Relaxed structures from a DFT study of Se on Mo's site in free-standing monolayer MoSSe (Janus 2H)

They can include metastable forms and reference structures, such as a clean host or a free molecule. Learned potentials proposed many of the starting structures, and made any amorphous part.

A slab (Mo35S36Se37, charge +1, net moment 3 μB), relaxed in HSE06:
108
Lattice="19.289 0 0 -9.6445 16.7047 0 0 0 19" pbc="T T F"
Se 6.43 1.861 7.82
Se 9.646 1.864 7.801
Se 12.862 1.867 7.815
Se 1.612 4.646 7.849
Se 4.827 4.638 7.82
Se 8.044 4.644 7.804
Se 11.258 4.646 7.812
Se 14.469 4.643 7.833
Se -1.614 4.675 7.842
Se -3.221 7.428 7.824
Se -0.002 7.428 7.816
Se 3.215 7.421 7.803
Se 6.438 7.421 7.8
Se 9.653 7.426 7.812
Se 12.86 7.425 7.821
Se -4.823 10.202 7.824
Se -1.615 10.204 7.806
Se 1.598 10.202 7.791
Se 4.816 10.194 7.789
Se 8.048 10.204 7.815
Se 11.256 10.209 7.834
Se -6.403 12.97 7.843
Se -3.213 12.989 7.818
Se -0.01 12.988 7.792
Se 3.195 12.981 7.786
Se 6.397 12.965 7.783
Se -4.814 15.777 7.849
Se -1.609 15.778 7.804
Se 1.592 15.779 7.79
Se 4.782 15.762 7.783
Se 3.207 1.851 7.876
Se 16.084 1.858 7.878
Se -0.042 1.955 7.878
Se 9.652 12.999 7.878
Se -7.974 15.692 7.882
Se 7.951 15.727 7.885
Mo 6.454 0.003 9.509
Mo 9.643 0.002 9.482
Mo 4.845 2.797 9.523
Mo 8.046 2.79 9.491
Mo 11.248 2.786 9.492
Mo 14.451 2.79 9.521
Mo -3.223 5.592 9.524
Mo 0.006 5.598 9.523
Mo 3.23 5.588 9.508
Mo 6.439 5.572 9.491
Mo 9.647 5.569 9.492
Mo 12.857 5.572 9.506
Mo 4.823 8.349 9.481
Mo 8.037 8.347 9.491
Mo 11.254 8.348 9.507
Mo -4.822 8.352 9.509
Mo -1.608 8.36 9.5
Mo 1.61 8.36 9.488
Mo -6.413 11.118 9.525
Mo -3.208 11.132 9.501
Mo -0.001 11.136 9.48
Mo 3.205 11.126 9.472
Mo 6.41 11.117 9.483
Mo 9.642 11.119 9.521
Mo 7.949 13.84 9.527
Mo -4.794 13.912 9.524
Mo -1.599 13.919 9.489
Mo 1.594 13.917 9.472
Mo 4.792 13.903 9.479
Mo 3.189 16.697 9.484
Mo 6.316 16.669 9.527
Mo -1.64 2.89 9.578
Mo 1.64 2.851 9.579
Mo -7.962 13.838 9.58
Mo -6.354 16.699 9.58
Se 0.606 0.352 9.814
S 12.835 1.847 11.014
S 16.046 1.842 11.037
S 6.462 1.866 11.023
S 9.647 1.855 11.005
S 8.045 4.645 11.008
S 11.245 4.639 11.013
S 14.451 4.65 11.034
S 4.847 4.663 11.023
S -3.216 7.448 11.03
S 3.224 7.447 11.01
S 6.43 7.426 11.004
S 9.64 7.419 11.013
S 12.857 7.423 11.025
S 0.009 7.459 11.024
S -4.802 10.195 11.03
S -1.597 10.214 11.013
S 1.606 10.214 10.999
S 4.806 10.197 10.997
S 8.017 10.191 11.014
S 11.252 10.19 11.034
S 6.353 12.945 11.028
S -3.18 12.982 11.024
S 0.005 12.988 10.999
S 3.188 12.977 10.99
S 9.617 12.974 11.038
S 4.743 15.734 11.029
S 7.935 15.716 10.961
S -1.583 15.773 11.011
S 1.59 15.768 10.997
S 3.28 1.894 11.084
S -1.618 4.732 11.074
S 1.638 4.715 11.056
S -6.356 12.938 11.076
S -4.741 15.766 11.057
S -0.023 2.089 11.217
S -7.848 15.644 11.216

A slab (Mo35S36Se37, charge +1, net moment 1 μB), relaxed in HSE06:
108
Lattice="19.289 0 0 -9.6445 16.7047 0 0 0 19" pbc="T T F"
Se 6.435 1.865 7.843
Se 9.651 1.865 7.823
Se 12.867 1.861 7.833
Se 4.833 4.642 7.843
Se 8.046 4.646 7.825
Se 11.258 4.645 7.828
Se 14.469 4.634 7.849
Se -3.223 7.432 7.832
Se 0.002 7.433 7.832
Se 3.219 7.424 7.824
Se 6.44 7.426 7.823
Se 9.651 7.428 7.828
Se 12.858 7.423 7.831
Se -4.82 10.198 7.831
Se -1.612 10.206 7.818
Se 1.599 10.203 7.81
Se 4.813 10.194 7.813
Se 8.044 10.213 7.832
Se 11.247 10.214 7.847
Se -3.206 12.99 7.83
Se -0.009 12.989 7.81
Se 3.188 12.977 7.804
Se 6.387 12.954 7.819
Se 7.892 15.692 7.813
Se -1.606 15.781 7.823
Se 1.59 15.777 7.812
Se 4.769 15.76 7.82
Se 16.104 1.842 7.9
Se 3.214 1.857 7.896
Se -0.047 1.979 7.928
Se -1.616 4.697 7.855
Se 1.62 4.656 7.865
Se -6.386 12.958 7.852
Se 9.647 13.024 7.897
Se -7.955 15.678 7.926
Se -4.803 15.782 7.863
Mo 6.457 0.004 9.528
Mo 9.641 0.002 9.504
Mo 4.849 2.8 9.546
Mo 8.051 2.793 9.513
Mo 11.255 2.788 9.511
Mo 14.459 2.779 9.538
Mo -3.225 5.6 9.534
Mo 0.008 5.605 9.539
Mo 3.232 5.591 9.529
Mo 6.444 5.576 9.514
Mo 9.65 5.572 9.51
Mo 12.859 5.572 9.519
Mo 4.822 8.349 9.505
Mo -4.824 8.352 9.518
Mo -1.609 8.362 9.512
Mo 1.611 8.361 9.507
Mo 8.042 8.354 9.511
Mo 11.254 8.351 9.518
Mo -6.409 11.113 9.532
Mo -3.208 11.131 9.511
Mo -0.004 11.134 9.497
Mo 3.199 11.126 9.495
Mo 6.407 11.105 9.51
Mo 9.637 11.133 9.536
Mo -4.788 13.91 9.537
Mo -1.599 13.919 9.506
Mo 1.59 13.913 9.494
Mo 4.773 13.892 9.498
Mo 7.932 13.884 9.538
Mo 6.346 16.631 9.541
Mo 3.176 16.701 9.51
Mo -1.634 2.912 9.597
Mo 1.646 2.864 9.6
Mo -7.941 13.834 9.593
Mo -6.342 16.699 9.599
Se 0.6 0.347 9.735
S 16.073 1.84 11.047
S 6.466 1.868 11.045
S 9.653 1.858 11.025
S 12.842 1.851 11.038
S 8.051 4.648 11.029
S 11.25 4.642 11.03
S 14.454 4.647 11.045
S 4.851 4.666 11.045
S 3.223 7.449 11.033
S 6.435 7.431 11.025
S 9.646 7.423 11.029
S 12.858 7.424 11.036
S -3.221 7.452 11.041
S 0.006 7.464 11.039
S -4.802 10.191 11.04
S -1.601 10.213 11.027
S 1.601 10.214 11.019
S 4.799 10.195 11.022
S 8.025 10.197 11.037
S 11.251 10.195 11.043
S 6.35 12.936 11.038
S -3.179 12.979 11.038
S 0 12.985 11.019
S 3.178 12.972 11.018
S 9.629 13 11.044
S 4.731 15.736 11.038
S 7.915 15.707 10.995
S -1.583 15.772 11.032
S 1.583 15.764 11.021
S 3.278 1.893 11.106
S 1.639 4.723 11.078
S -1.624 4.753 11.086
S -6.341 12.923 11.083
S -4.736 15.762 11.076
S -0.038 2.102 11.196
S -7.844 15.622 11.193

A slab (Mo35S36Se37), relaxed in HSE06:
108
Lattice="19.289 0 0 -9.6445 16.7047 0 0 0 19" pbc="T T F"
Se 9.648 1.861 7.841
Se 12.862 1.858 7.847
Se 8.042 4.643 7.843
Se 11.254 4.642 7.842
Se -3.221 7.436 7.838
Se 0.002 7.438 7.841
Se 3.219 7.429 7.839
Se 6.436 7.425 7.841
Se 9.648 7.425 7.842
Se 12.856 7.422 7.843
Se -4.815 10.197 7.838
Se -1.608 10.208 7.831
Se 1.603 10.207 7.827
Se 4.814 10.198 7.829
Se 8.04 10.21 7.847
Se -3.202 12.987 7.841
Se -0.003 12.989 7.827
Se 3.197 12.982 7.825
Se 6.398 12.963 7.84
Se 7.931 15.715 7.843
Se -1.601 15.778 7.839
Se 1.595 15.774 7.829
Se 4.781 15.764 7.84
Se 16.088 1.844 7.896
Se 3.208 1.852 7.904
Se 6.431 1.861 7.858
Se -0.043 1.992 7.915
Se 4.828 4.639 7.858
Se 14.466 4.636 7.856
Se -1.619 4.694 7.863
Se 1.619 4.669 7.865
Se 11.249 10.209 7.856
Se -6.389 12.955 7.863
Se 9.641 13.01 7.895
Se -7.941 15.672 7.916
Se -4.791 15.772 7.865
Mo 8.046 2.788 9.529
Mo 11.252 2.787 9.525
Mo 14.46 2.781 9.544
Mo -3.228 5.607 9.538
Mo 0.007 5.609 9.543
Mo 3.227 5.593 9.54
Mo 6.438 5.573 9.529
Mo 9.648 5.57 9.525
Mo 12.857 5.57 9.529
Mo 11.253 8.349 9.529
Mo -4.82 8.353 9.525
Mo -1.609 8.364 9.522
Mo 1.609 8.364 9.52
Mo 4.821 8.353 9.52
Mo 8.04 8.35 9.525
Mo -6.402 11.106 9.538
Mo -3.206 11.129 9.522
Mo -0.002 11.135 9.513
Mo 3.202 11.129 9.513
Mo 6.405 11.107 9.525
Mo 9.638 11.131 9.544
Mo -4.783 13.906 9.543
Mo -1.596 13.916 9.52
Mo 1.595 13.913 9.513
Mo 4.782 13.897 9.516
Mo 7.965 13.894 9.545
Mo -3.187 16.703 9.54
Mo 0 16.703 9.521
Mo 3.177 16.697 9.525
Mo 6.371 16.654 9.545
Mo 4.841 2.795 9.555
Mo -1.655 2.89 9.59
Mo 1.625 2.882 9.594
Mo -7.97 13.826 9.59
Mo -6.336 16.671 9.594
Se 0.626 0.361 9.698
S 9.651 1.855 11.04
S 12.844 1.85 11.046
S 8.046 4.645 11.043
S 11.251 4.642 11.042
S 14.458 4.65 11.049
S 3.22 7.449 11.045
S 6.432 7.43 11.039
S 9.645 7.422 11.042
S 12.86 7.424 11.043
S -3.22 7.452 11.049
S 0.002 7.463 11.049
S -4.8 10.19 11.049
S -1.601 10.212 11.038
S 1.602 10.214 11.035
S 4.801 10.198 11.039
S 8.024 10.198 11.046
S 11.257 10.195 11.049
S 6.368 12.945 11.047
S -3.18 12.975 11.049
S 0.003 12.984 11.035
S 3.187 12.976 11.036
S 4.75 15.747 11.048
S 7.949 15.725 10.981
S -1.583 15.768 11.045
S 1.588 15.763 11.039
S 16.061 1.845 11.058
S 3.256 1.88 11.097
S 6.456 1.862 11.056
S -1.629 4.742 11.077
S 1.629 4.726 11.085
S 4.841 4.66 11.056
S -6.352 12.923 11.077
S 9.628 12.986 11.059
S -4.737 15.752 11.085
S -0.048 2.094 11.175
S -7.855 15.615 11.175

A slab (Mo35S36Se37, net moment 2 μB), relaxed in HSE06:
108
Lattice="19.289 0 0 -9.6445 16.7047 0 0 0 19" pbc="T T F"
Se 6.435 1.862 7.839
Se 9.652 1.862 7.826
Se 12.871 1.858 7.837
Se 4.83 4.641 7.839
Se 8.047 4.645 7.826
Se 11.261 4.643 7.831
Se 14.475 4.632 7.847
Se -1.61 4.684 7.841
Se -3.22 7.429 7.833
Se 0.001 7.434 7.829
Se 3.217 7.425 7.824
Se 6.439 7.427 7.826
Se 9.652 7.43 7.831
Se 12.86 7.425 7.835
Se -4.82 10.201 7.833
Se -1.612 10.205 7.821
Se 1.599 10.203 7.814
Se 4.813 10.196 7.817
Se 8.044 10.217 7.837
Se 11.249 10.219 7.847
Se -6.393 12.968 7.841
Se -3.205 12.988 7.829
Se -0.008 12.987 7.814
Se 3.19 12.978 7.812
Se 6.391 12.964 7.831
Se 7.913 15.705 7.834
Se -1.605 15.778 7.824
Se 1.593 15.774 7.817
Se 4.779 15.757 7.83
Se 16.102 1.825 7.896
Se 3.212 1.853 7.878
Se -0.03 1.968 7.863
Se 1.617 4.655 7.858
Se 9.632 13.032 7.897
Se -7.954 15.694 7.863
Se -4.803 15.776 7.858
Mo 6.456 0.002 9.524
Mo 9.641 0 9.506
Mo 4.843 2.796 9.534
Mo 8.048 2.791 9.512
Mo 11.255 2.786 9.512
Mo 14.465 2.781 9.535
Mo -3.219 5.594 9.531
Mo 0.006 5.603 9.53
Mo 3.229 5.589 9.524
Mo 6.441 5.574 9.511
Mo 9.651 5.572 9.511
Mo 12.863 5.57 9.519
Mo 4.821 8.349 9.506
Mo -4.82 8.353 9.518
Mo -1.608 8.361 9.512
Mo 1.609 8.36 9.507
Mo 8.041 8.354 9.512
Mo 11.256 8.354 9.519
Mo -6.409 11.12 9.531
Mo -3.207 11.131 9.512
Mo -0.005 11.133 9.501
Mo 3.198 11.125 9.5
Mo 6.404 11.109 9.514
Mo 9.641 11.136 9.536
Mo -4.788 13.908 9.531
Mo -1.6 13.918 9.507
Mo 1.589 13.911 9.5
Mo 4.772 13.892 9.508
Mo 3.178 16.696 9.514
Mo -1.626 2.905 9.576
Mo 1.637 2.851 9.575
Mo -7.941 13.844 9.576
Mo 7.938 13.885 9.551
Mo 6.349 16.637 9.55
Mo -6.356 16.696 9.575
Se 0.568 0.326 9.726
S 16.075 1.828 11.039
S 6.458 1.865 11.038
S 9.651 1.857 11.025
S 12.848 1.851 11.036
S 8.048 4.647 11.027
S 11.253 4.642 11.029
S 14.463 4.645 11.042
S 4.844 4.66 11.038
S -3.216 7.447 11.038
S 3.22 7.443 11.03
S 6.434 7.429 11.025
S 9.647 7.424 11.029
S 12.861 7.425 11.034
S 0.005 7.458 11.037
S -4.803 10.195 11.039
S -1.602 10.211 11.028
S 1.599 10.21 11.022
S 4.799 10.193 11.025
S 8.028 10.201 11.036
S 11.254 10.202 11.042
S 6.351 12.938 11.043
S -3.182 12.98 11.037
S -0.002 12.984 11.022
S 3.176 12.97 11.025
S 9.621 13.007 11.039
S 4.736 15.736 11.043
S -1.588 15.771 11.03
S 1.583 15.764 11.025
S 3.265 1.884 11.083
S -1.614 4.735 11.082
S 1.631 4.707 11.06
S -6.35 12.938 11.083
S 7.882 15.687 11.069
S -4.751 15.763 11.061
S -0.024 2.069 11.187
S -7.863 15.649 11.188

A slab (Mo35S36Se37), relaxed in HSE06:
108
Lattice="19.289 0 0 -9.6445 16.7047 0 0 0 19" pbc="T T F"
Se 9.65 1.861 7.84
Se 12.864 1.857 7.849
Se 8.044 4.644 7.841
Se 11.256 4.642 7.843
Se -3.222 7.433 7.84
Se 0 7.438 7.839
Se 3.218 7.428 7.837
Se 6.437 7.426 7.84
Se 9.648 7.427 7.843
Se 12.857 7.423 7.845
Se -4.818 10.197 7.84
Se -1.61 10.207 7.831
Se 1.601 10.206 7.827
Se 4.812 10.198 7.83
Se 8.04 10.212 7.849
Se -3.203 12.986 7.839
Se -0.006 12.988 7.827
Se 3.193 12.98 7.826
Se 6.394 12.964 7.843
Se -1.602 15.777 7.837
Se 1.593 15.773 7.83
Se 4.78 15.759 7.843
Se 16.09 1.834 7.9
Se 3.211 1.854 7.89
Se 6.434 1.862 7.852
Se -0.036 1.99 7.886
Se 4.829 4.641 7.852
Se 14.468 4.635 7.856
Se -1.618 4.691 7.856
Se 1.618 4.667 7.862
Se 11.248 10.212 7.857
Se -6.391 12.958 7.856
Se 9.633 13.017 7.9
Se -7.939 15.678 7.886
Se 7.93 15.715 7.856
Se -4.793 15.772 7.862
Mo 6.456 0 9.536
Mo 9.642 -0.002 9.52
Mo 4.842 2.795 9.547
Mo 8.046 2.789 9.526
Mo 11.253 2.786 9.526
Mo 14.461 2.782 9.545
Mo -3.226 5.602 9.538
Mo 0.006 5.607 9.539
Mo 3.228 5.591 9.536
Mo 6.439 5.573 9.526
Mo 9.648 5.57 9.525
Mo 12.858 5.57 9.53
Mo -4.821 8.353 9.527
Mo -1.61 8.362 9.521
Mo 1.608 8.362 9.519
Mo 4.82 8.351 9.52
Mo 8.04 8.351 9.526
Mo 11.253 8.35 9.53
Mo -6.406 11.11 9.538
Mo -3.207 11.129 9.522
Mo -0.004 11.134 9.513
Mo 3.199 11.127 9.513
Mo 6.403 11.107 9.527
Mo 9.64 11.132 9.545
Mo -4.786 13.906 9.539
Mo -1.599 13.916 9.519
Mo 1.591 13.912 9.513
Mo 4.776 13.894 9.52
Mo 3.177 16.696 9.527
Mo -1.644 2.895 9.584
Mo 1.63 2.869 9.583
Mo -7.959 13.833 9.584
Mo 7.952 13.888 9.556
Mo 6.359 16.647 9.556
Mo -6.344 16.681 9.583
Se 0.601 0.347 9.689
S 9.65 1.855 11.038
S 12.845 1.85 11.047
S 8.046 4.645 11.041
S 11.251 4.641 11.042
S -3.219 7.449 11.049
S 3.218 7.445 11.043
S 6.432 7.429 11.039
S 9.645 7.423 11.043
S 12.86 7.424 11.045
S 0.003 7.459 11.047
S -4.802 10.192 11.049
S -1.603 10.211 11.038
S 1.599 10.211 11.035
S 4.799 10.195 11.039
S 8.025 10.199 11.047
S -3.183 12.977 11.047
S -0.001 12.984 11.035
S 3.18 12.973 11.038
S 7.918 15.708 11.03
S -1.587 15.769 11.043
S 1.584 15.763 11.039
S 16.066 1.839 11.054
S 3.257 1.88 11.088
S 6.455 1.863 11.051
S 14.459 4.649 11.051
S -1.623 4.738 11.08
S 1.629 4.716 11.074
S 4.841 4.658 11.051
S 11.256 10.198 11.051
S -6.353 12.93 11.08
S 6.359 12.94 11.053
S 9.626 12.994 11.055
S 4.742 15.741 11.053
S -4.745 15.757 11.075
S -0.036 2.08 11.174
S -7.861 15.633 11.174

A slab (Mo35S36Se37, charge +2), relaxed in HSE06:
108
Lattice="19.289 0 0 -9.6445 16.7047 0 0 0 19" pbc="T T F"
Se 6.438 1.869 7.82
Se 9.652 1.871 7.793
Se 12.875 1.872 7.809
Se 4.833 4.64 7.826
Se 8.048 4.65 7.799
Se 14.474 4.631 7.844
Se 11.262 4.65 7.807
Se -3.222 7.423 7.825
Se 0.001 7.421 7.823
Se 3.217 7.414 7.807
Se 6.44 7.424 7.801
Se 9.652 7.431 7.805
Se 12.86 7.423 7.813
Se -4.82 10.195 7.813
Se -1.613 10.197 7.799
Se 1.597 10.193 7.789
Se 4.812 10.183 7.793
Se 8.043 10.213 7.805
Se 11.248 10.216 7.819
Se 6.359 12.924 7.774
Se -6.372 12.958 7.82
Se -3.203 12.988 7.806
Se -0.011 12.983 7.782
Se 3.182 12.97 7.774
Se 7.867 15.669 7.789
Se -4.803 15.79 7.849
Se -1.605 15.782 7.793
Se 1.592 15.779 7.78
Se 4.785 15.762 7.789
Se 16.111 1.835 7.915
Se 3.215 1.858 7.89
Se 1.612 4.632 7.864
Se -1.617 4.692 7.856
Se 9.659 13.038 7.854
Se -7.944 15.691 7.936
Se -0.075 1.933 7.961
Mo 6.467 0.007 9.506
Mo 9.644 0.005 9.472
Mo 12.824 0.002 9.478
Mo 4.856 2.801 9.532
Mo 8.055 2.796 9.488
Mo 11.255 2.789 9.487
Mo 14.455 2.779 9.537
Mo -3.225 5.592 9.535
Mo 0.007 5.595 9.538
Mo 3.232 5.584 9.516
Mo 6.448 5.577 9.493
Mo 9.651 5.575 9.488
Mo 12.858 5.575 9.506
Mo 4.824 8.344 9.487
Mo -1.609 8.359 9.502
Mo 1.612 8.356 9.493
Mo 8.041 8.358 9.488
Mo 11.255 8.356 9.497
Mo 14.462 8.351 9.504
Mo -6.415 11.122 9.509
Mo -3.206 11.13 9.491
Mo -0.004 11.132 9.476
Mo 3.199 11.123 9.471
Mo 6.412 11.108 9.487
Mo 9.634 11.141 9.501
Mo -4.784 13.911 9.515
Mo -1.595 13.921 9.48
Mo 1.59 13.913 9.464
Mo 4.772 13.887 9.466
Mo 7.898 13.886 9.465
Mo 3.314 0.008 9.6
Mo 1.655 2.841 9.609
Mo -1.624 2.919 9.606
Mo -7.912 13.837 9.566
Mo 6.308 16.627 9.57
Se 0.611 0.328 9.824
S 12.831 1.849 11.021
S 6.48 1.869 11.025
S 9.654 1.857 10.999
S 8.055 4.65 11.008
S 11.246 4.643 11.01
S 14.444 4.648 11.042
S 4.859 4.669 11.029
S 3.226 7.444 11.018
S 6.44 7.431 11.007
S 9.646 7.426 11.007
S 12.852 7.429 11.022
S -3.224 7.455 11.032
S 0.009 7.463 11.03
S -4.808 10.197 11.019
S -1.6 10.216 11.011
S 1.602 10.213 10.999
S 4.802 10.195 10.999
S 8.033 10.205 11.014
S 11.24 10.205 11.019
S -3.172 12.98 11.016
S 0.003 12.987 10.993
S 3.176 12.971 10.99
S 6.355 12.951 11.009
S 9.622 13.034 10.99
S 4.694 15.72 11.021
S 7.869 15.72 10.983
S -1.573 15.774 11.006
S 1.583 15.766 10.989
S 16.068 1.839 11.058
S 3.303 1.901 11.112
S 1.647 4.716 11.074
S -1.621 4.758 11.096
S -6.332 12.924 11.066
S -4.716 15.763 11.06
S -0.03 2.106 11.226
S -7.807 15.606 11.215

A slab (Mo35S36Se37, charge -1, net moment 1 μB), relaxed in r2SCAN+rVV10:
108
Lattice="19.4219 0 0 -9.7109 16.8198 0 0 0 19" pbc="T T F"
Se 6.474 1.873 7.845
Se 9.715 1.872 7.834
Se 12.955 1.868 7.84
Se -0.035 1.997 7.843
Se -1.625 4.719 7.84
Se 4.858 4.671 7.846
Se 8.098 4.675 7.836
Se 11.335 4.674 7.836
Se 14.572 4.667 7.845
Se -3.24 7.486 7.83
Se 0.001 7.492 7.83
Se 3.24 7.481 7.831
Se 6.479 7.478 7.835
Se 9.715 7.479 7.837
Se 12.948 7.475 7.836
Se -4.848 10.271 7.83
Se -1.618 10.279 7.824
Se 1.614 10.279 7.822
Se 4.847 10.272 7.825
Se 8.095 10.285 7.841
Se 11.328 10.285 7.846
Se -6.439 13.054 7.84
Se -3.223 13.075 7.83
Se -0.003 13.078 7.822
Se 3.221 13.072 7.823
Se 6.448 13.064 7.838
Se -8 15.792 7.845
Se 8.009 15.837 7.844
Se -1.613 15.885 7.831
Se 1.609 15.881 7.824
Se 4.826 15.871 7.837
Se 16.202 1.845 7.882
Se 3.224 1.862 7.88
Se 1.626 4.701 7.851
Se 9.699 13.106 7.881
Se -4.826 15.877 7.85
Mo 4.868 2.811 9.545
Mo 8.099 2.806 9.527
Mo 11.331 2.804 9.525
Mo 14.564 2.801 9.541
Mo -3.24 5.641 9.534
Mo 0.004 5.648 9.536
Mo 3.247 5.629 9.536
Mo 6.48 5.611 9.527
Mo 9.716 5.609 9.525
Mo 12.951 5.609 9.528
Mo -4.851 8.413 9.525
Mo -1.619 8.422 9.521
Mo 1.618 8.422 9.52
Mo 4.853 8.411 9.522
Mo 8.095 8.41 9.526
Mo 11.334 8.41 9.528
Mo -6.446 11.194 9.534
Mo -3.227 11.207 9.521
Mo -0.003 11.212 9.515
Mo 3.223 11.205 9.516
Mo 6.447 11.19 9.527
Mo 9.708 11.211 9.541
Mo -4.819 14 9.536
Mo -1.609 14.011 9.52
Mo 1.604 14.008 9.516
Mo 4.816 13.994 9.523
Mo -3.213 16.817 9.535
Mo -0.001 16.817 9.521
Mo 3.204 16.808 9.526
Mo -1.66 2.912 9.573
Mo 1.623 2.888 9.572
Mo -8.023 13.926 9.573
Mo 8.027 13.99 9.551
Mo -6.397 16.781 9.571
Mo 6.418 16.772 9.551
Se 0.598 0.346 9.679
S 9.716 1.867 11.045
S 8.1 4.676 11.048
S 11.332 4.674 11.047
S 6.476 7.48 11.046
S 9.714 7.477 11.048
S 12.952 7.477 11.049
S -1.613 10.282 11.046
S 1.611 10.283 11.044
S 4.835 10.269 11.048
S 0 13.074 11.043
S 3.208 13.065 11.047
S 7.985 15.823 11.046
S -1.6 15.877 11.05
S 1.6 15.872 11.047
S 3.263 1.884 11.082
S 6.492 1.873 11.057
S 12.939 1.863 11.051
S 16.178 1.851 11.056
S 1.632 4.743 11.076
S 4.868 4.686 11.057
S 14.567 4.68 11.053
S -1.632 4.763 11.085
S -3.238 7.5 11.054
S 0.001 7.511 11.054
S 3.239 7.496 11.051
S -4.835 10.266 11.054
S 8.083 10.273 11.051
S 11.337 10.274 11.053
S -6.404 13.026 11.084
S 6.417 13.04 11.058
S -3.206 13.066 11.053
S 9.693 13.082 11.057
S -4.786 15.862 11.076
S 4.79 15.857 11.058
S -0.043 2.08 11.178
S -7.931 15.744 11.177

A slab (Mo35S36Se37, charge -1, net moment 1 μB), relaxed in HSE06:
108
Lattice="19.289 0 0 -9.6445 16.7047 0 0 0 19" pbc="T T F"
Se 9.65 1.86 7.84
Se 12.867 1.855 7.849
Se 8.043 4.644 7.841
Se 11.259 4.642 7.844
Se -1.613 4.684 7.85
Se -3.219 7.433 7.84
Se 0 7.438 7.838
Se 3.217 7.428 7.837
Se 6.436 7.427 7.84
Se 9.65 7.429 7.844
Se 12.86 7.424 7.845
Se -4.817 10.201 7.84
Se -1.609 10.208 7.831
Se 1.601 10.207 7.827
Se 4.812 10.2 7.83
Se 8.04 10.215 7.849
Se -3.203 12.986 7.838
Se -0.004 12.988 7.827
Se 3.197 12.982 7.829
Se 6.4 12.971 7.845
Se -1.603 15.776 7.837
Se 1.596 15.772 7.83
Se 4.788 15.761 7.845
Se 16.092 1.83 7.896
Se 3.205 1.85 7.887
Se 6.431 1.859 7.851
Se -0.028 1.98 7.856
Se 4.826 4.64 7.851
Se 14.473 4.634 7.856
Se 1.615 4.666 7.86
Se 11.25 10.217 7.856
Se -6.395 12.966 7.85
Se 9.631 13.019 7.895
Se -7.944 15.69 7.856
Se 7.951 15.727 7.863
Se -4.796 15.77 7.86
Mo 4.837 2.792 9.543
Mo 8.045 2.788 9.524
Mo 11.253 2.786 9.524
Mo 14.463 2.781 9.543
Mo -3.218 5.602 9.537
Mo 0.006 5.608 9.537
Mo 3.226 5.591 9.534
Mo 6.437 5.573 9.524
Mo 9.649 5.571 9.523
Mo 12.862 5.571 9.528
Mo -4.817 8.355 9.526
Mo -1.608 8.364 9.521
Mo 1.607 8.363 9.518
Mo 4.818 8.352 9.519
Mo 8.039 8.352 9.524
Mo 11.256 8.353 9.528
Mo -6.402 11.117 9.537
Mo -3.205 11.13 9.521
Mo -0.004 11.134 9.513
Mo 3.199 11.127 9.514
Mo 6.4 11.111 9.526
Mo 9.64 11.133 9.543
Mo -4.785 13.906 9.537
Mo -1.598 13.915 9.518
Mo 1.591 13.911 9.514
Mo 4.779 13.895 9.523
Mo -3.19 16.703 9.534
Mo -0.003 16.702 9.519
Mo 3.178 16.692 9.526
Mo -1.644 2.894 9.577
Mo 1.621 2.866 9.574
Mo -7.962 13.833 9.577
Mo 7.961 13.887 9.555
Mo -6.351 16.675 9.574
Mo 6.363 16.653 9.555
Se 0.59 0.34 9.69
S 12.848 1.849 11.043
S 6.45 1.861 11.048
S 9.649 1.855 11.036
S 8.045 4.645 11.039
S 11.254 4.642 11.04
S 14.466 4.648 11.047
S 4.837 4.655 11.048
S -3.215 7.449 11.047
S 3.217 7.445 11.041
S 6.431 7.429 11.036
S 9.647 7.425 11.04
S 12.863 7.426 11.042
S 0.003 7.459 11.046
S -4.801 10.196 11.048
S -1.601 10.212 11.038
S 1.599 10.212 11.034
S 4.799 10.196 11.039
S 8.025 10.201 11.043
S 11.259 10.203 11.047
S -3.184 12.977 11.046
S -0.001 12.983 11.034
S 3.182 12.973 11.038
S 7.923 15.711 11.037
S -1.589 15.768 11.041
S 1.585 15.762 11.039
S 16.065 1.836 11.051
S 3.247 1.875 11.077
S -1.618 4.732 11.082
S 1.624 4.711 11.069
S -6.357 12.938 11.082
S 6.365 12.944 11.054
S 9.623 12.993 11.052
S 4.747 15.744 11.055
S -4.752 15.755 11.07
S -0.031 2.062 11.173
S -7.876 15.647 11.172
